Relaxed structures from a DFT study of interstitial H in amorphous In-Ga-Zn oxide (In:Ga:Zn = 1:4:1)

They can include metastable forms and reference structures, such as a clean host or a free molecule. Learned potentials proposed many of the starting structures, and made any amorphous part.

A periodic cell (Ga48In12O102Zn12), relaxed in r2SCAN:
174
Lattice="12.8856 0 0 0 12.8856 0 0 0 12.8856" pbc="T T T"
O 9.753 4.417 0.148
In 11.903 8.286 0.086
In 1.741 3.344 0.151
O 12.216 3.103 0.302
O 7.404 3.372 0.282
Ga 1.957 7.847 0.262
O 4.586 12.169 0.331
O 3.895 4.066 0.357
Ga 6.357 0.174 0.494
Ga 9.073 2.574 0.617
O 5.835 8.42 0.63
O 8.407 0.772 0.828
Ga 1.802 10.783 0.915
O 5.407 1.681 1.048
O 3.656 6.702 0.971
O 2.892 9.269 1
Ga 11.455 11.707 1.023
O 12.805 10.41 1.244
O 12.376 0.407 1.273
O 8.221 9 1.318
Ga 10.356 6.021 1.356
O 0.639 7.542 1.497
Ga 7.377 7.292 1.588
Zn 6.47 10.047 1.607
O 1.548 4.614 1.833
Ga 4.405 8.175 1.832
O 6.87 11.846 1.826
In 3.798 0.611 1.917
O 10.892 8.007 1.933
O 9.895 11.293 1.862
O 2.154 1.985 2.018
Zn 3.527 5.095 2.026
O 2.12 12.197 2.018
Ga 11.686 3.273 2.12
O 10.075 2.427 2.178
Ga 8.561 12.483 2.258
O 11.572 5.078 2.4
O 8.765 6.134 2.357
Ga 0.823 0.668 2.534
O 5.934 6.848 2.704
Zn 9.702 9.468 2.724
Zn 0.402 6 2.798
O 5.026 9.551 2.842
In 12.663 9.076 2.968
O 12.884 2.422 3.31
Ga 1.654 3.413 3.302
O 3.509 4.029 3.692
O 6.279 3.743 3.764
O 8.458 0.301 3.925
O 4.321 1.165 3.909
O 3.008 6.989 3.917
Zn 9.76 1.772 3.977
O 8.665 8.418 4.01
O 1.495 9.838 4.048
O 11.213 10.123 3.996
Ga 9.194 6.709 4.055
O 0.213 7.451 4.241
O 0.822 0.145 4.342
Ga 4.866 2.833 4.386
O 1.155 4.826 4.478
Ga 6.063 6.705 4.498
In 4.826 10.02 4.772
O 3.545 11.674 4.821
O 9.308 3.46 4.88
Ga 7.589 3.936 4.925
Ga 3.009 5.429 4.946
Ga 2.002 8.222 4.857
Ga 1.724 11.509 4.905
O 11.072 0.86 4.999
O 7.729 5.918 5.105
O 10.595 6.149 5.054
Ga 4.796 0.069 5.435
Ga 12.767 1.571 5.352
O 6.188 8.344 5.436
O 6.093 11.491 5.44
Ga 7.695 12.403 5.433
O 4.83 5.852 5.64
O 8.85 10.824 5.647
O 6.355 1.121 5.718
Ga 12.066 7.231 5.735
Zn 8.009 9.116 5.692
Ga 10.704 10.435 5.703
O 1.523 2.538 5.892
O 11.914 3.353 5.872
Ga 10.473 4.459 5.953
O 3.565 8.873 5.961
O 4.332 3.218 6.204
Ga 0.624 4.267 6.299
O 11.231 8.718 6.467
O 1.21 7.998 6.621
O 7.066 3.797 6.7
O 2.36 5.153 6.73
O 1.328 11.206 6.689
In 10.513 0.479 6.93
O 12.476 5.846 6.86
O 3.78 0.63 7.016
Ga 2.942 2.278 7.014
Ga 5.393 4.574 7.008
O 8.442 0.267 7.065
Ga 8.129 6.106 7.053
O 11.217 11.44 7.146
In 5.125 7.826 7.178
O 8.627 7.882 7.161
O 12.602 0.985 7.294
Zn 7.048 1.946 7.276
O 9.531 5.021 7.487
In 2.331 9.642 7.541
O 6.385 6.181 7.723
Ga 1.906 6.644 7.686
Ga 10.3 8.256 7.966
O 4.045 10.869 8.013
Zn 0.087 11.927 8.035
O 10.309 2.125 8.345
O 0.176 3.877 8.285
O 3.481 7.391 8.332
Ga 12.144 2.34 8.506
O 6.282 9.11 8.521
Ga 3.366 12.502 8.487
Ga 12.148 5.486 8.737
O 5.198 4.203 8.817
Ga 8.099 12.698 8.821
O 2.75 2.371 8.952
O 11.02 6.967 9.031
O 9.527 9.538 9.05
O 6.407 12.118 9.057
O 7.42 1.611 9.236
O 0.918 6.332 9.215
Ga 5.423 10.59 9.187
O 1.688 12.635 9.172
Ga 7.889 8.723 9.387
O 2.152 9.416 9.573
Zn 9.595 5.834 9.767
O 8.038 6.95 9.753
O 12.522 10.855 9.779
Ga 4.046 3.315 9.905
In 6.341 5.692 9.89
In 9.246 2.799 9.956
O 9.394 12.368 9.998
Ga 1.574 1.312 10.131
O 12.605 1.577 10.127
O 11.048 4.498 10.201
Zn 3.424 8.127 10.178
O 4.184 12.86 10.203
Ga 5.94 0.786 10.328
O 8.178 4.489 10.487
In 10.604 10.736 10.458
Ga 1.673 5.631 10.688
O 3.268 4.714 10.765
O 5.021 7.149 10.818
Ga 1.029 10.198 10.751
O 4.682 10.163 10.85
O 5.159 2.374 11.048
O 7.564 9.357 11.142
O 2.558 6.973 11.624
Ga 3.842 11.656 11.637
O 6.967 0.076 11.659
O 0.612 4.68 11.749
Zn 5.786 8.746 11.661
O 9.886 1.956 11.787
Zn 9.004 0.128 11.855
O 1.645 1.588 11.933
Ga 11.601 4.609 12.029
O 5.944 5.017 11.952
O 0.699 8.837 11.959
O 10.327 9.264 11.979
O 2.04 11.275 11.974
In 12.055 1.243 12.138
Ga 4.221 5.847 12.127
O 10.994 12.195 12.156
Ga 7.984 4.942 12.336
Ga 8.67 8.621 12.412
O 11.241 6.357 12.603
Ga 5.54 3.177 12.78
O 8.102 6.787 12.761

A periodic cell (Ga48HIn12O102Zn12, charge -1), relaxed in r2SCAN:
175
Lattice="12.8856 0 0 0 12.8856 0 0 0 12.8856" pbc="T T T"
In 11.788 8.286 0.004
In 1.703 3.367 0.146
O 9.7 4.377 0.194
Ga 1.902 7.879 0.211
O 12.197 3.079 0.291
O 7.314 3.257 0.342
O 3.816 3.957 0.396
O 4.627 11.922 0.365
Ga 6.444 0.205 0.506
Ga 9.042 2.527 0.612
O 5.762 8.591 0.727
O 8.361 0.747 0.885
O 2.842 9.264 0.943
Ga 1.778 10.77 0.896
O 5.302 1.578 0.972
O 3.701 6.617 0.984
Ga 11.469 11.706 0.958
O 12.798 10.399 1.219
O 12.362 0.405 1.278
Ga 10.252 6.043 1.293
O 8.31 9.059 1.299
O 0.584 7.505 1.415
Zn 5.587 10.427 1.423
Ga 7.37 7.457 1.464
O 6.802 11.827 1.847
In 3.748 0.604 1.925
O 1.53 4.594 1.862
O 10.901 7.965 1.884
O 9.958 11.282 1.884
O 2.105 1.972 2.01
Zn 3.534 5.006 2.05
Ga 4.442 8.002 1.981
O 2.105 12.185 2.001
Ga 11.659 3.268 2.111
O 10.066 2.391 2.17
O 11.565 5.098 2.23
Ga 8.531 12.367 2.237
O 8.714 6.191 2.316
Ga 0.792 0.664 2.536
O 5.968 6.956 2.735
Zn 9.707 9.425 2.717
Zn 0.387 5.983 2.758
In 12.677 9.037 2.913
O 4.672 9.562 2.907
O 12.852 2.423 3.314
Ga 1.654 3.394 3.328
O 3.504 3.985 3.737
O 6.211 3.85 3.808
O 8.454 0.19 3.923
O 4.228 1.175 3.885
Zn 9.725 1.71 3.947
O 3.036 6.959 3.906
Ga 9.185 6.681 4.02
O 8.717 8.403 4.035
O 1.486 9.821 4.038
O 11.235 10.036 4.01
O 0.236 7.426 4.205
O 0.81 0.128 4.34
Ga 4.947 2.759 4.517
O 1.138 4.813 4.491
Ga 6.092 6.693 4.518
O 9.273 3.419 4.823
Ga 2.035 8.212 4.84
In 4.883 10.035 4.841
Ga 7.574 3.966 4.921
O 10.635 6.093 4.941
Ga 1.734 11.489 4.886
O 3.561 11.664 4.865
O 11.033 0.836 5.007
Ga 3.017 5.392 4.965
O 7.752 5.92 5.117
Ga 12.736 1.563 5.343
Ga 4.767 0.117 5.411
O 6.118 11.608 5.443
Ga 7.85 12.171 5.401
O 6.206 8.358 5.456
O 6.097 1.456 5.611
O 4.837 5.9 5.69
Ga 12.063 7.193 5.683
Zn 8.069 8.966 5.748
Ga 10.779 10.343 5.728
O 8.908 10.684 5.721
O 11.915 3.328 5.834
O 1.497 2.517 5.922
Ga 10.471 4.42 5.863
O 3.587 8.858 5.965
O 4.243 3.321 6.265
Ga 0.604 4.268 6.306
O 11.257 8.65 6.51
O 1.227 7.989 6.598
O 7.082 3.854 6.723
O 2.318 5.17 6.742
O 1.346 11.184 6.672
In 10.465 0.451 6.939
O 12.442 5.849 6.856
O 8.345 0.272 6.963
Ga 2.923 2.277 7.043
O 3.796 0.636 7.053
Ga 5.386 4.602 7.056
O 11.222 11.427 7.134
Zn 6.96 1.963 7.22
Ga 8.187 5.994 7.155
In 5.132 7.783 7.197
O 8.692 7.767 7.16
O 12.559 0.966 7.275
O 9.641 4.942 7.429
In 2.346 9.616 7.537
Ga 1.874 6.648 7.715
O 6.426 6.171 7.775
Ga 10.305 8.178 8.011
O 4.079 10.823 8.025
Zn 0.115 11.941 7.991
O 0.079 3.876 8.281
O 10.257 2.092 8.354
O 3.469 7.387 8.355
Ga 12.097 2.315 8.48
O 6.328 9.058 8.518
Ga 3.386 12.453 8.494
Ga 12.013 5.46 8.714
Ga 8.044 12.753 8.775
O 5.158 4.257 8.864
O 2.707 2.397 8.959
O 9.539 9.526 9.023
O 6.405 12.064 9.077
O 1.699 12.657 9.132
O 7.309 1.617 9.152
O 0.845 6.3 9.206
O 11.006 6.961 9.161
Ga 5.457 10.514 9.222
Ga 7.924 8.703 9.457
O 2.153 9.401 9.566
O 8.139 6.925 9.75
O 12.567 10.855 9.686
Ga 3.987 3.364 9.913
In 6.429 5.663 9.941
O 9.414 12.427 9.871
In 9.306 2.943 9.967
Ga 1.556 1.316 10.11
O 12.586 1.569 10.091
Zn 3.5 8.17 10.201
O 4.177 12.744 10.233
Ga 5.881 0.78 10.289
O 10.978 4.48 10.273
In 10.649 10.818 10.325
Zn 9.748 6.204 10.537
O 8.149 4.499 10.617
Ga 1.584 5.695 10.719
Ga 1.007 10.169 10.723
O 3.112 4.663 10.839
O 5.046 7.064 10.839
O 4.673 9.996 10.847
O 5.027 2.311 11.014
O 7.505 9.409 11.12
O 6.934 0.193 11.639
O 2.572 6.999 11.615
Ga 3.851 11.498 11.627
Zn 5.921 8.53 11.735
Zn 8.986 0.07 11.803
O 9.834 1.921 11.785
O 1.57 1.611 11.916
O 0.532 4.848 11.89
O 5.788 4.836 11.897
O 0.61 8.789 11.886
O 10.369 9.467 11.924
O 2.021 11.249 11.945
In 12.068 1.242 12.115
Ga 11.55 4.573 12.084
Ga 4.171 5.795 12.126
O 11.097 12.228 12.082
O 10.931 6.408 12.369
Ga 7.814 4.861 12.471
Ga 8.645 9.78 12.549
H 8.539 11.365 12.514
Ga 5.44 3.095 12.736
O 7.731 6.639 12.743

A periodic cell (Ga48HIn12O102Zn12, charge -1), relaxed in HSE06:
175
Lattice="12.8856 0 0 0 12.8856 0 0 0 12.8856" pbc="T T T"
In 11.78 8.287 0.004
In 1.707 3.37 0.146
O 9.7 4.378 0.191
Ga 1.889 7.922 0.2
O 12.191 3.077 0.282
O 7.312 3.255 0.337
O 3.815 3.945 0.386
O 4.617 11.924 0.358
Ga 6.444 0.201 0.503
Ga 9.037 2.526 0.613
O 5.784 8.605 0.734
O 8.355 0.748 0.889
O 2.837 9.295 0.917
Ga 1.773 10.795 0.882
O 5.296 1.57 0.957
O 3.748 6.605 0.99
Ga 11.469 11.715 0.962
O 12.804 10.417 1.229
O 12.369 0.409 1.277
Ga 10.263 6.035 1.291
O 8.337 9.041 1.292
O 0.596 7.528 1.418
Zn 5.541 10.442 1.431
Ga 7.393 7.453 1.466
O 6.801 11.819 1.831
In 3.744 0.629 1.922
O 1.539 4.596 1.854
O 10.923 7.965 1.878
O 9.961 11.291 1.89
O 2.103 1.979 2.013
Zn 3.546 4.988 2.041
Ga 4.492 7.981 1.975
O 2.113 12.209 1.982
Ga 11.66 3.262 2.101
O 10.066 2.394 2.165
O 11.577 5.09 2.217
Ga 8.522 12.361 2.23
O 8.735 6.194 2.316
Ga 0.794 0.67 2.537
Zn 0.392 5.992 2.748
O 5.998 6.96 2.747
Zn 9.723 9.415 2.716
In 12.691 9.045 2.913
O 4.661 9.538 2.914
O 12.856 2.427 3.305
Ga 1.65 3.403 3.319
O 3.497 3.981 3.742
O 6.208 3.827 3.811
O 8.453 0.173 3.92
O 4.231 1.169 3.878
Zn 9.711 1.707 3.941
O 3.03 6.956 3.937
Ga 9.182 6.676 4.021
O 8.728 8.394 4.038
O 11.247 10.028 4.01
O 1.482 9.822 4.056
O 0.232 7.436 4.208
O 0.806 0.13 4.34
Ga 4.942 2.749 4.526
O 1.139 4.806 4.488
Ga 6.09 6.7 4.531
O 9.257 3.42 4.815
In 4.871 10.033 4.836
Ga 7.562 3.966 4.925
O 10.631 6.085 4.938
Ga 2.034 8.213 4.854
Ga 1.729 11.491 4.896
O 3.555 11.661 4.87
O 11.024 0.86 5.02
Ga 3.013 5.385 4.967
O 7.748 5.918 5.114
Ga 12.731 1.569 5.35
Ga 4.76 0.111 5.407
O 6.113 11.601 5.421
Ga 7.846 12.16 5.399
O 6.199 8.359 5.462
O 6.08 1.444 5.616
O 4.843 5.895 5.692
Ga 12.05 7.186 5.672
Zn 8.067 8.959 5.743
Ga 10.775 10.336 5.721
O 8.907 10.678 5.712
O 11.912 3.338 5.825
O 1.483 2.516 5.949
Ga 10.458 4.411 5.851
O 3.6 8.868 5.98
O 4.239 3.318 6.271
Ga 0.599 4.27 6.3
O 11.251 8.642 6.506
O 1.25 7.996 6.61
O 7.065 3.844 6.716
O 2.312 5.174 6.736
O 1.35 11.18 6.68
In 10.458 0.451 6.936
O 12.457 5.861 6.852
O 8.35 0.251 6.966
O 3.785 0.635 7.053
Ga 2.921 2.278 7.05
Ga 5.384 4.603 7.056
Ga 8.182 6.001 7.145
O 11.219 11.436 7.107
Zn 6.947 1.956 7.22
In 5.14 7.783 7.202
O 8.693 7.766 7.163
O 12.535 0.97 7.281
O 9.622 4.939 7.405
In 2.354 9.62 7.536
Ga 1.888 6.65 7.715
O 6.431 6.17 7.773
Ga 10.305 8.175 8.008
O 4.067 10.827 8.047
Zn 0.111 11.942 7.986
O 0.053 3.876 8.271
O 10.246 2.082 8.378
O 3.484 7.383 8.353
Ga 12.085 2.313 8.486
O 6.327 9.052 8.527
Ga 3.383 12.461 8.499
Ga 12.037 5.471 8.703
Ga 8.037 12.749 8.778
O 5.155 4.277 8.865
O 2.712 2.41 8.967
O 9.548 9.507 9.04
O 7.279 1.593 9.141
O 11.007 6.947 9.144
O 6.413 12.041 9.09
O 1.7 12.679 9.133
O 0.865 6.283 9.207
Ga 5.453 10.508 9.223
Ga 7.925 8.7 9.465
O 2.134 9.383 9.555
O 12.557 10.866 9.693
O 8.13 6.923 9.758
Ga 3.993 3.379 9.916
In 6.428 5.665 9.943
O 9.402 12.405 9.873
In 9.337 2.96 9.99
Ga 1.555 1.333 10.11
O 12.588 1.589 10.1
Zn 3.498 8.163 10.198
O 4.184 12.738 10.232
Ga 5.88 0.775 10.289
O 10.98 4.483 10.284
In 10.648 10.819 10.332
Zn 9.749 6.192 10.517
O 8.15 4.492 10.612
Ga 1.593 5.702 10.735
Ga 1.003 10.169 10.711
O 3.125 4.682 10.84
O 5.05 7.06 10.849
O 4.665 9.991 10.843
O 5.024 2.311 11.004
O 7.513 9.4 11.127
O 6.932 0.198 11.641
O 2.568 7.009 11.634
Ga 3.85 11.494 11.622
Zn 5.919 8.534 11.742
Zn 8.982 0.076 11.796
O 9.831 1.926 11.787
O 1.563 1.63 11.914
O 0.54 4.836 11.888
O 5.789 4.827 11.887
O 0.59 8.803 11.885
O 10.377 9.482 11.93
O 2.018 11.252 11.927
In 12.074 1.243 12.117
Ga 11.557 4.576 12.088
Ga 4.184 5.799 12.129
O 11.104 12.241 12.088
O 10.943 6.407 12.379
Ga 7.815 4.852 12.467
H 8.531 11.364 12.535
Ga 8.65 9.777 12.551
Ga 5.439 3.089 12.723
O 7.721 6.62 12.755

A periodic cell (Ga48HIn12O102Zn12, charge +1), relaxed in r2SCAN:
175
Lattice="12.8856 0 0 0 12.8856 0 0 0 12.8856" pbc="T T T"
In 1.724 3.343 0.118
O 9.719 4.401 0.124
In 11.867 8.273 0.085
Ga 1.917 7.838 0.231
O 12.188 3.09 0.281
O 7.375 3.358 0.255
O 3.867 4.049 0.345
O 4.555 12.153 0.299
Ga 6.323 0.156 0.452
Ga 9.046 2.561 0.573
O 5.807 8.407 0.602
O 8.382 0.761 0.792
O 3.623 6.693 0.937
Ga 1.771 10.771 0.892
O 5.383 1.661 1.024
O 2.861 9.259 0.964
Ga 11.433 11.693 0.973
O 12.78 10.405 1.226
O 12.337 0.4 1.255
Ga 10.309 5.973 1.332
O 8.188 8.988 1.302
O 0.608 7.534 1.473
Ga 7.333 7.279 1.552
Zn 6.438 10.033 1.587
O 1.514 4.602 1.809
Ga 4.365 8.174 1.791
O 9.879 11.288 1.834
O 6.836 11.837 1.795
In 3.78 0.595 1.895
O 10.877 8.033 1.947
O 2.128 1.97 1.998
Zn 3.497 5.098 2.004
O 2.095 12.183 2.005
O 10.047 2.415 2.148
Ga 11.668 3.251 2.099
Ga 8.527 12.46 2.205
O 8.734 6.141 2.337
O 11.538 5.054 2.381
Ga 0.804 0.651 2.494
O 5.902 6.834 2.678
Zn 9.673 9.48 2.696
Zn 0.365 5.996 2.759
O 4.987 9.54 2.811
In 12.609 9.084 2.961
O 12.86 2.392 3.304
Ga 1.634 3.404 3.267
O 6.284 3.711 3.744
O 3.487 4.019 3.665
O 8.484 0.237 3.904
O 4.3 1.159 3.888
Zn 9.558 1.84 3.909
O 2.965 6.957 3.883
Ga 9.173 6.721 4.03
O 8.698 8.444 4.026
O 1.462 9.814 4.021
O 11.212 10.238 3.994
O 0.172 7.437 4.21
O 0.714 0.098 4.318
Ga 4.846 2.832 4.351
O 1.121 4.793 4.463
Ga 6.027 6.697 4.47
H 11.138 12.845 4.451
In 4.769 10.007 4.738
Ga 1.961 8.19 4.824
O 3.499 11.674 4.789
O 11.011 0.807 4.911
O 9.281 3.439 4.915
Ga 7.563 3.959 4.928
Ga 2.979 5.41 4.923
Ga 1.683 11.479 4.879
O 10.571 6.126 5.007
O 7.704 5.922 5.082
Ga 12.816 1.584 5.338
Ga 4.772 0.056 5.403
O 6.15 8.34 5.401
O 6.054 11.469 5.393
Ga 7.654 12.383 5.42
O 4.8 5.841 5.615
O 6.358 1.084 5.689
Ga 12.05 7.191 5.714
Zn 7.957 9.104 5.688
Ga 10.647 10.353 5.709
O 8.812 10.809 5.675
O 11.886 3.272 5.824
O 1.534 2.515 5.887
Ga 10.49 4.467 5.949
O 3.517 8.846 5.926
O 4.331 3.203 6.18
Ga 0.602 4.233 6.279
O 11.207 8.675 6.451
O 1.164 7.932 6.593
O 7.039 3.799 6.696
O 2.331 5.127 6.71
O 1.299 11.172 6.662
O 12.358 5.751 6.811
O 8.425 0.262 7.042
In 10.477 0.426 7.01
O 3.782 0.615 6.997
Ga 2.957 2.267 7.011
Ga 5.363 4.576 6.992
Ga 8.106 6.092 7.041
O 8.603 7.867 7.146
O 11.22 11.419 7.091
O 12.538 0.969 7.215
Zn 7.011 1.944 7.248
In 5.105 7.825 7.151
O 9.511 5.006 7.468
In 2.296 9.602 7.515
O 6.357 6.179 7.699
Ga 1.917 6.619 7.674
Ga 10.274 8.22 7.957
O 4.012 10.836 7.981
Zn 0.078 11.881 8.02
O 0.162 3.845 8.246
O 10.288 2.12 8.315
O 3.464 7.401 8.312
Ga 12.125 2.322 8.476
O 6.267 9.104 8.49
Ga 3.345 12.473 8.454
Ga 12.12 5.452 8.718
O 5.157 4.211 8.799
Ga 8.046 12.689 8.802
O 2.734 2.363 8.936
O 11.007 6.943 9.02
O 9.513 9.522 9.025
O 6.357 12.112 9.021
O 1.659 12.636 9.111
O 7.383 1.603 9.207
O 0.893 6.295 9.171
Ga 5.392 10.571 9.158
Ga 7.869 8.714 9.362
O 2.108 9.403 9.547
O 8.017 6.941 9.73
Zn 9.572 5.823 9.758
O 12.49 10.847 9.753
In 9.21 2.79 9.926
Ga 4.019 3.315 9.894
In 6.315 5.69 9.866
O 9.381 12.367 9.938
Ga 1.557 1.293 10.101
O 12.58 1.532 10.074
O 11.03 4.476 10.177
Zn 3.404 8.141 10.165
O 4.141 12.842 10.179
Ga 5.896 0.776 10.304
In 10.572 10.72 10.44
O 8.153 4.482 10.462
Ga 1.641 5.632 10.668
Ga 0.989 10.179 10.731
O 3.227 4.701 10.762
O 4.995 7.139 10.795
O 4.645 10.138 10.817
O 5.125 2.361 11.029
O 7.543 9.352 11.116
O 6.944 0.062 11.62
O 2.527 6.976 11.59
Zn 5.768 8.735 11.633
Ga 3.805 11.632 11.61
O 0.58 4.682 11.732
Zn 8.981 0.121 11.81
O 9.863 1.946 11.75
O 1.584 1.58 11.906
O 5.912 5.003 11.928
O 0.652 8.824 11.936
O 2.002 11.264 11.949
Ga 11.576 4.6 12.01
O 10.298 9.263 11.972
In 12.043 1.237 12.103
Ga 4.193 5.843 12.103
O 10.967 12.192 12.117
Ga 7.942 4.931 12.31
Ga 8.641 8.614 12.394
O 11.199 6.345 12.598
O 8.071 6.775 12.734
Ga 5.509 3.164 12.762

A periodic cell (Ga48HIn12O102Zn12, charge +1), relaxed in HSE06:
175
Lattice="12.8856 0 0 0 12.8856 0 0 0 12.8856" pbc="T T T"
In 1.742 3.336 0.116
O 9.662 4.358 0.102
O 12.165 3.091 0.244
O 7.342 3.339 0.234
Ga 1.892 7.843 0.221
In 11.848 8.24 0.152
O 3.866 4.038 0.324
O 4.539 12.143 0.3
Ga 6.301 0.13 0.452
Ga 9.01 2.535 0.565
O 5.811 8.415 0.597
O 8.357 0.752 0.793
O 3.651 6.683 0.92
Ga 1.783 10.781 0.899
O 5.364 1.64 1.006
O 2.85 9.249 0.964
Ga 11.45 11.708 0.99
O 12.349 0.423 1.253
Ga 10.236 5.767 1.293
O 8.195 8.97 1.298
O 12.813 10.45 1.257
Ga 7.338 7.275 1.544
O 0.612 7.513 1.467
Zn 6.45 10.015 1.614
O 1.507 4.591 1.793
Ga 4.356 8.186 1.756
O 9.887 11.33 1.849
O 6.839 11.825 1.79
In 3.78 0.601 1.904
O 2.136 1.971 2.006
Zn 3.489 5.091 1.981
O 10.949 8.205 2.025
O 2.112 12.198 2.003
O 10.036 2.403 2.129
Ga 11.676 3.202 2.075
Ga 8.513 12.472 2.216
O 8.767 6.169 2.336
O 11.52 5.002 2.377
Ga 0.815 0.652 2.5
Zn 0.331 6.007 2.748
O 5.933 6.828 2.675
Zn 9.682 9.54 2.718
O 4.986 9.512 2.819
In 12.602 9.161 3.011
O 12.865 2.386 3.292
Ga 1.624 3.413 3.255
O 6.29 3.681 3.742
O 3.478 4.025 3.655
O 8.475 0.239 3.914
O 4.325 1.159 3.887
Zn 9.565 1.835 3.905
O 2.962 6.971 3.902
Ga 9.199 6.757 4.021
O 8.72 8.473 4.034
O 1.47 9.834 4.045
O 11.247 10.358 4.054
O 0.171 7.471 4.213
O 0.726 0.114 4.328
Ga 4.83 2.844 4.341
O 1.119 4.795 4.449
Ga 6.032 6.708 4.465
H 11.147 12.835 4.476
In 4.753 10.012 4.728
Ga 1.958 8.201 4.829
O 3.496 11.681 4.804
O 11.015 0.8 4.923
O 9.276 3.445 4.894
Ga 7.564 3.976 4.917
Ga 2.975 5.417 4.91
Ga 1.682 11.495 4.906
O 10.582 6.139 4.999
O 7.717 5.935 5.064
Ga 4.777 0.054 5.406
Ga 12.816 1.592 5.352
O 6.144 8.341 5.399
O 6.053 11.458 5.359
Ga 7.65 12.381 5.436
O 4.81 5.828 5.589
O 6.367 1.042 5.729
Ga 12.054 7.206 5.711
Zn 7.952 9.115 5.689
Ga 10.648 10.384 5.749
O 8.807 10.819 5.711
O 11.883 3.288 5.809
O 1.526 2.525 5.9
Ga 10.482 4.474 5.921
O 3.527 8.864 5.936
O 4.327 3.2 6.172
Ga 0.598 4.245 6.266
O 11.203 8.684 6.453
O 1.181 7.952 6.599
O 7.034 3.794 6.677
O 2.327 5.144 6.689
O 1.298 11.177 6.684
O 12.382 5.774 6.804
In 10.48 0.443 7.017
O 3.773 0.617 6.999
Ga 2.956 2.268 7.008
Ga 5.366 4.578 6.97
Ga 8.102 6.109 7.019
O 8.441 0.26 7.065
In 5.11 7.837 7.145
O 8.604 7.875 7.144
O 11.204 11.441 7.143
O 12.52 0.994 7.224
Zn 7.032 1.946 7.252
O 9.501 5.017 7.433
In 2.299 9.61 7.518
O 6.354 6.185 7.672
Ga 1.925 6.628 7.663
Ga 10.274 8.218 7.954
O 4 10.841 8.003
Zn 0.074 11.881 8.046
O 0.144 3.853 8.229
O 3.476 7.403 8.298
O 10.281 2.112 8.352
Ga 12.113 2.338 8.492
O 6.268 9.104 8.492
Ga 3.339 12.481 8.458
Ga 12.138 5.466 8.706
O 5.162 4.223 8.78
Ga 8.053 12.672 8.814
O 2.741 2.378 8.934
O 11.004 6.931 8.999
O 9.519 9.496 9.044
O 6.361 12.105 9.025
O 1.658 12.667 9.112
O 7.387 1.584 9.219
O 0.914 6.287 9.165
Ga 5.392 10.572 9.157
Ga 7.871 8.695 9.358
O 2.086 9.389 9.541
Zn 9.57 5.788 9.71
O 8.011 6.916 9.7
In 6.305 5.697 9.838
O 12.485 10.845 9.789
In 9.174 2.751 9.945
Ga 4.03 3.331 9.88
O 9.357 12.31 9.969
Ga 1.56 1.317 10.102
O 12.587 1.561 10.091
O 11.062 4.497 10.179
Zn 3.409 8.143 10.15
O 4.144 12.826 10.18
Ga 5.892 0.758 10.306
O 8.156 4.463 10.44
In 10.575 10.688 10.46
O 3.251 4.724 10.744
Ga 1.664 5.645 10.665
Ga 0.976 10.145 10.748
O 5.003 7.136 10.785
O 4.647 10.131 10.811
O 5.121 2.354 11.006
O 7.555 9.314 11.114
O 6.926 0.047 11.626
O 2.532 6.993 11.587
Zn 5.774 8.731 11.627
Ga 3.805 11.618 11.608
O 9.838 1.921 11.749
O 0.621 4.689 11.738
Zn 8.97 0.09 11.824
O 1.598 1.598 11.901
O 5.907 4.991 11.887
O 2.01 11.231 11.949
Ga 11.631 4.608 11.979
O 0.607 8.808 11.958
O 10.307 9.219 11.975
In 12.025 1.23 12.096
Ga 4.205 5.853 12.088
O 10.976 12.189 12.132
Ga 7.893 4.91 12.276
Ga 8.647 8.589 12.397
Ga 5.489 3.138 12.743
O 11.192 6.303 12.665
O 8.062 6.747 12.735
